Relaxed structures: C2221 Y3TaO7(010) on Immm LiC(011)

1 cell of Y3TaO7(010) on 4 of LiC(011), with [100] along [100]; the film is strained by −3.3% and −3.9% in the plane and +2.4% along its normal. The learned potential PET-MAD placed the film on the substrate, for up to three pairs of terminations. DFT then relaxed up to 6 Å on each side of the interface, with the rest of the substrate held and the rest of the film rigid, and the same atoms of each slab alone.

The interface (48 C, 48 Li, 56 O, 8 Ta and 24 Y atoms), relaxed in r2SCAN+rVV10:
184
Lattice="-7.1636 0 0 0 -7.1802 0 0 0 57.6" pbc="T T F"
Li -3.582 -5.929 7.103
Li -0.001 -5.929 7.103
Li -5.373 -2.339 7.103
Li -1.791 -2.339 7.103
C -3.583 -3.839 7.483
C -0.001 -3.839 7.483
C -5.374 -0.249 7.483
C -1.792 -0.249 7.483
C -5.372 -6.547 8.366
C -1.79 -6.547 8.366
C -7.163 -2.957 8.366
C -3.581 -2.957 8.366
Li -5.369 -4.415 8.845
Li -1.788 -4.415 8.845
Li -7.16 -0.825 8.845
Li -3.578 -0.825 8.845
Li -5.374 -6.31 10.557
Li -1.793 -6.31 10.557
Li -3.583 -2.72 10.557
Li -0.002 -2.72 10.557
C -5.377 -4.161 11.036
C -1.795 -4.161 11.036
C -3.586 -0.571 11.036
C -0.004 -0.571 11.036
C -3.582 -6.912 11.96
C 0 -6.912 11.96
C -5.373 -3.322 11.96
C -1.791 -3.322 11.96
Li -3.582 -4.774 12.427
Li 0 -4.774 12.427
Li -5.373 -1.183 12.427
Li -1.791 -1.183 12.427
Li -3.582 -6.665 14.135
Li 0 -6.665 14.135
Li -5.373 -3.075 14.135
Li -1.791 -3.075 14.135
C -3.582 -4.527 14.602
C 0 -4.527 14.602
C -5.373 -0.936 14.602
C -1.791 -0.936 14.602
C -3.582 -3.688 15.531
C 0 -3.688 15.531
C -5.373 -0.098 15.531
C -1.791 -0.098 15.531
Li -5.373 -5.139 15.998
Li -1.791 -5.139 15.998
Li -3.582 -1.549 15.998
Li 0 -1.549 15.998
Li -5.373 -7.031 17.707
Li -1.791 -7.031 17.707
Li -3.582 -3.441 17.707
Li 0 -3.441 17.707
C -5.373 -4.892 18.174
C -1.791 -4.892 18.174
C -3.582 -1.302 18.174
C 0 -1.302 18.174
C -5.373 -4.053 19.103
C -1.791 -4.053 19.103
C -3.582 -0.463 19.103
C 0 -0.463 19.103
Li -3.582 -5.504 19.57
Li 0 -5.504 19.57
Li -5.373 -1.914 19.57
Li -1.791 -1.914 19.57
Li -5.373 -3.806 21.278
Li -1.791 -3.806 21.278
Li -3.582 -0.216 21.278
Li 0 -0.216 21.278
C -3.582 -5.257 21.745
C 0 -5.257 21.745
C -5.373 -1.667 21.745
C -1.791 -1.667 21.745
C -7.151 -4.364 22.619
C -3.59 -4.418 22.672
C -5.363 -0.857 22.695
C -1.813 -0.852 22.697
Li -5.378 -5.883 23.115
Li -1.769 -5.818 23.125
Li -0.007 -2.237 23.147
Li -3.58 -2.328 23.213
Li -0.106 -4.135 24.751
Li -5.314 -0.61 24.824
Li -3.553 -4.304 24.946
Li -1.951 -0.667 24.901
C -5.406 -5.692 25.266
C -1.756 -5.499 25.262
C -3.605 -2.095 25.423
C -0.041 -2.004 25.382
C -5.427 -4.809 26.147
C -2.163 -5.973 26.345
Li -0.015 -6.127 26.369
C -3.795 -1.385 26.436
C -7.11 -1.254 26.379
Li -5.459 -2.841 26.736
O -7.134 -5.992 28.198
Li -1.53 -4.57 28.197
Y -1.758 -0.475 28.185
Y -5.396 -0.388 28.223
Li -5.755 -4.595 28.272
O -5.753 -2.767 28.915
O -1.516 -2.815 29.184
O -3.574 -0.753 29.348
O -5.248 -5.756 29.595
O -1.856 -5.8 29.587
O -7.134 -0.721 29.806
Ta -7.157 -6.044 30.396
Ta -7.099 -2.579 30.355
Y -3.415 -2.48 30.699
Y -3.55 -6.273 30.885
O -7.115 -4.315 31.256
O -5.646 -2.327 31.702
O -1.336 -2.288 31.8
O -5.805 -6.422 31.935
O -1.278 -6.393 31.937
O -3.516 -4.318 31.944
O -3.513 -0.856 32.149
Y -5.468 -4.388 33.02
Y -1.574 -4.354 33.038
Y -5.257 -0.807 33.406
Y -1.795 -0.76 33.44
O -7.101 -4.375 34.445
O -7.1 -0.782 34.54
O -4.961 -5.947 34.591
O -2.113 -5.901 34.588
O -4.926 -2.847 34.589
O -2.07 -2.793 34.595
O -3.521 -0.784 35.149
Y -7.026 -6.167 35.912
Ta -3.516 -6.167 35.91
Ta -3.524 -2.587 35.912
Y -0.014 -2.577 35.911
O -3.52 -4.374 36.688
O -4.985 -6.376 37.219
O -2.054 -2.372 37.22
O -2.147 -6.452 37.26
O -7.1 -4.371 37.292
O -4.883 -2.293 37.265
O -7.1 -0.785 37.385
Y -1.853 -4.401 38.407
Y -5.187 -4.343 38.41
Y -1.608 -0.821 38.776
Y -5.432 -0.745 38.776
O -3.519 -4.375 39.804
O -5.695 -5.901 39.947
O -1.345 -2.847 39.948
O -3.518 -0.782 39.899
O -1.379 -5.947 39.95
O -5.652 -2.793 39.954
O -7.103 -0.784 40.508
Ta -7.097 -6.167 41.269
Y -3.444 -6.167 41.271
Ta -7.106 -2.587 41.271
Y -3.596 -2.577 41.27
O -7.101 -4.374 42.047
O -5.729 -6.452 42.619
O -1.404 -6.376 42.578
O -5.636 -2.372 42.579
O -1.301 -2.293 42.624
O -3.518 -4.371 42.652
O -3.518 -0.785 42.744
Y -5.393 -4.396 43.789
Y -1.643 -4.349 43.787
Y -5.186 -0.811 44.147
Y -1.852 -0.755 44.147
O -7.101 -4.373 45.206
O -4.933 -5.943 45.293
O -2.133 -5.908 45.285
O -4.905 -2.837 45.285
O -2.103 -2.803 45.296
O -7.101 -0.784 45.413
O -3.518 -0.783 45.827
Y -7.075 -6.074 46.573
Y -7.131 -2.673 46.574
Ta -3.514 -6.242 46.708
Ta -3.524 -2.506 46.709
O -3.52 -4.373 47.334
O -5.076 -6.362 47.877
O -1.96 -6.375 47.87
O -5.08 -2.372 47.87
O -1.965 -2.382 47.882
O -7.103 -4.373 48.104
Y -5.102 -4.366 48.943
Y -1.939 -4.38 48.946
O -3.523 -4.378 50.275

The strained slab of C2221 Y3TaO7(010) alone (56 O, 8 Ta and 24 Y atoms), relaxed in r2SCAN+rVV10:
88
Lattice="-7.1636 0 0 0 -7.1802 0 0 0 38.4" pbc="T T F"
O -7.041 -0.332 7.533
Y -5.452 -0.327 8.839
Y -1.468 -0.335 8.839
O -3.46 -0.331 9.725
O -5.484 -5.513 9.927
O -1.436 -5.521 9.923
O -5.483 -2.321 9.924
O -1.436 -2.328 9.928
O -7.041 -0.331 10.446
Ta -7.041 -5.654 11.091
Ta -7.042 -2.187 11.093
Y -3.449 -5.815 11.235
Y -3.468 -2.027 11.234
O -7.042 -3.921 11.95
O -3.46 -3.921 12.394
O -5.653 -5.974 12.513
O -1.284 -5.949 12.509
O -5.637 -1.891 12.511
O -1.267 -1.869 12.514
O -3.459 -0.331 12.605
Y -5.38 -3.937 13.643
Y -1.54 -3.905 13.645
Y -5.162 -0.348 14.026
Y -1.757 -0.313 14.025
O -7.041 -3.924 15.05
O -7.04 -0.33 15.145
O -4.901 -5.495 15.196
O -2.053 -5.449 15.193
O -4.867 -2.395 15.194
O -2.011 -2.341 15.2
O -3.461 -0.333 15.755
Y -6.966 -5.715 16.517
Ta -3.456 -5.716 16.516
Y -7.118 -2.126 16.517
Ta -3.464 -2.135 16.517
O -3.46 -3.923 17.293
O -4.926 -5.924 17.824
O -1.994 -1.92 17.825
O -2.087 -6 17.866
O -7.04 -3.919 17.898
O -4.823 -1.841 17.87
O -7.04 -0.334 17.99
Y -5.127 -3.892 19.015
Y -1.793 -3.949 19.013
Y -1.548 -0.369 19.381
Y -5.372 -0.294 19.381
O -3.459 -3.924 20.409
O -3.459 -0.33 20.504
O -1.319 -5.495 20.555
O -5.635 -5.449 20.552
O -1.285 -2.395 20.553
O -5.593 -2.341 20.559
O -7.043 -0.333 21.114
Ta -7.038 -5.716 21.875
Y -3.384 -5.715 21.876
Ta -7.046 -2.135 21.877
Y -3.536 -2.126 21.875
O -7.042 -3.923 22.652
O -5.669 -6 23.225
O -1.344 -5.924 23.183
O -5.576 -1.92 23.184
O -1.241 -1.841 23.229
O -3.458 -3.919 23.257
O -3.458 -0.334 23.349
Y -5.333 -3.945 24.394
Y -1.583 -3.897 24.392
Y -5.127 -0.36 24.753
Y -1.792 -0.304 24.752
O -7.041 -3.922 25.811
O -4.874 -5.492 25.898
O -2.073 -5.456 25.891
O -4.846 -2.386 25.891
O -2.044 -2.351 25.901
O -7.042 -0.332 26.018
O -3.459 -0.331 26.432
Y -7.016 -5.622 27.178
Y -7.072 -2.221 27.179
Ta -3.454 -5.79 27.313
Ta -3.464 -2.055 27.314
O -3.46 -3.921 27.939
O -5.016 -5.91 28.482
O -1.9 -5.923 28.476
O -5.02 -1.921 28.475
O -1.905 -1.93 28.487
O -7.043 -3.921 28.709
Y -5.042 -3.914 29.548
Y -1.88 -3.928 29.551
O -3.463 -3.926 30.881
